Relaxed structures: Fm-3m Mg2Si(110) on P-4m2 InGaSb2(112) [zincblende (110)]

2 cells of Mg2Si(110) on 1 of InGaSb2(112), with [001] along [1-10]; the film is strained by +0.2% and −0.6% in the plane and +0.1% along its normal. The learned potential PET-MAD placed the film on the substrate, for up to three pairs of terminations. DFT then relaxed up to 6 Å on each side of the interface, with the rest of the substrate held and the rest of the film rigid, and the same atoms of each slab alone.

The interface (10 Ga, 10 In, 40 Mg, 20 Sb and 20 Si atoms), relaxed in r2SCAN+rVV10:
100
Lattice="6.2857 0 0 0 8.9621 0 0 0 56" pbc="T T F"
Sb 1.496 8.559 6.556
Sb 1.278 4.318 6.707
In 2.678 1.993 7.399
Ga 2.702 6.405 7.463
In 0.081 8.692 9.032
Ga 0.04 4.2 9.08
Sb 4.767 6.367 9.086
Sb 4.758 2.045 9.242
Sb 1.571 4.149 11.294
Ga 3.143 1.987 11.371
In 3.143 6.468 11.371
Sb 1.571 8.787 11.449
Sb 4.714 1.944 13.534
In 0 4.263 13.612
Ga 0 8.745 13.612
Sb 4.714 6.583 13.689
Sb 1.571 8.702 15.774
In 3.143 2.059 15.852
Sb 1.571 4.378 15.929
Ga 3.143 6.54 15.852
Sb 4.714 6.498 18.015
Ga 0 4.336 18.092
In 0 8.817 18.092
Sb 4.714 2.174 18.17
Ga 3.143 2.132 20.332
Sb 1.571 4.294 20.255
In 3.143 6.613 20.332
Sb 1.571 8.932 20.41
Sb 4.722 2.067 22.472
In 0.016 4.379 22.591
Sb 4.737 6.701 22.625
Ga 0.004 8.867 22.57
In 3.082 2.164 24.726
Ga 3.131 6.64 24.735
Sb 1.556 8.784 24.734
Sb 1.564 4.504 24.921
Sb 4.707 2.287 27.006
Sb 4.58 6.555 26.975
Ga 0.026 4.461 27.133
In 6.272 8.863 27.061
Mg 2.869 2.186 29.209
Mg 2.843 6.647 29.24
Si 1.242 4.42 29.311
Si 1.297 8.895 29.378
Mg 6.083 2.165 29.516
Mg 6.059 6.665 29.49
Mg 2.804 4.418 31.546
Si 4.348 2.178 31.569
Mg 5.918 4.419 31.57
Si 4.357 6.655 31.568
Mg 2.822 8.896 31.572
Mg 5.935 8.895 31.586
Mg 2.794 2.178 33.804
Mg 5.937 2.179 33.801
Si 1.23 4.416 33.789
Mg 2.795 6.655 33.803
Mg 5.941 6.654 33.803
Si 1.228 8.898 33.803
Si 4.369 2.176 36.04
Mg 2.798 4.416 36.04
Mg 5.941 4.416 36.04
Si 4.369 6.657 36.04
Mg 2.798 8.897 36.04
Mg 5.941 8.897 36.04
Mg 2.798 2.176 38.278
Mg 5.941 2.176 38.278
Si 1.226 4.416 38.278
Mg 2.798 6.657 38.278
Mg 5.941 6.657 38.278
Si 1.226 8.897 38.278
Si 4.369 2.176 40.517
Mg 2.798 4.416 40.517
Mg 5.941 4.416 40.517
Si 4.369 6.657 40.517
Mg 2.798 8.897 40.517
Mg 5.941 8.897 40.517
Mg 2.798 2.176 42.755
Mg 5.941 2.176 42.755
Si 1.226 4.416 42.755
Mg 2.798 6.657 42.755
Mg 5.941 6.657 42.755
Si 1.226 8.897 42.755
Si 4.369 2.176 44.993
Mg 2.798 4.416 44.993
Mg 5.941 4.416 44.993
Si 4.369 6.657 44.993
Mg 2.798 8.897 44.993
Mg 5.941 8.897 44.993
Mg 2.822 2.175 47.247
Mg 5.913 2.175 47.249
Mg 2.822 6.657 47.247
Mg 5.913 6.657 47.249
Si 1.226 4.417 47.265
Si 1.226 8.898 47.265
Mg 2.914 4.413 49.367
Mg 5.813 4.415 49.366
Mg 2.914 8.895 49.367
Mg 5.813 8.896 49.366
Si 4.364 2.171 49.49
Si 4.364 6.652 49.49

The strained slab of Fm-3m Mg2Si(110) alone (40 Mg and 20 Si atoms), relaxed in r2SCAN+rVV10:
60
Lattice="6.2857 0 0 0 8.9621 0 0 0 33.6" pbc="T T F"
Si 1.222 4.413 6.721
Si 1.222 8.895 6.719
Mg 2.67 2.175 6.846
Mg 6.058 2.175 6.843
Mg 2.67 6.656 6.845
Mg 6.058 6.656 6.844
Si 4.369 2.176 8.943
Si 4.368 6.657 8.942
Mg 2.769 4.415 8.964
Mg 5.967 4.416 8.965
Mg 2.768 8.896 8.962
Mg 5.966 8.897 8.964
Mg 2.783 2.174 11.203
Mg 5.948 2.176 11.203
Si 1.226 4.416 11.232
Mg 2.786 6.656 11.203
Mg 5.95 6.656 11.203
Si 1.226 8.897 11.232
Si 4.368 2.176 13.431
Mg 2.797 4.416 13.431
Mg 5.94 4.416 13.431
Si 4.368 6.657 13.431
Mg 2.797 8.897 13.431
Mg 5.94 8.897 13.431
Mg 2.797 2.176 15.669
Mg 5.94 2.176 15.669
Si 1.226 4.416 15.669
Mg 2.797 6.657 15.669
Mg 5.94 6.657 15.669
Si 1.226 8.897 15.669
Si 4.368 2.176 17.907
Mg 2.797 4.416 17.907
Mg 5.94 4.416 17.907
Si 4.368 6.657 17.907
Mg 2.797 8.897 17.907
Mg 5.94 8.897 17.907
Mg 2.797 2.176 20.146
Mg 5.94 2.176 20.146
Si 1.226 4.416 20.146
Mg 2.797 6.657 20.146
Mg 5.94 6.657 20.146
Si 1.226 8.897 20.146
Si 4.368 2.176 22.384
Mg 2.797 4.416 22.384
Mg 5.94 4.416 22.384
Si 4.368 6.657 22.384
Mg 2.797 8.897 22.384
Mg 5.94 8.897 22.384
Mg 2.821 2.175 24.638
Mg 5.912 2.175 24.64
Mg 2.821 6.657 24.638
Mg 5.912 6.657 24.64
Si 1.226 4.417 24.655
Si 1.226 8.898 24.655
Mg 2.914 4.413 26.758
Mg 5.812 4.415 26.757
Mg 2.914 8.895 26.758
Mg 5.812 8.896 26.757
Si 4.363 2.171 26.881
Si 4.363 6.652 26.881
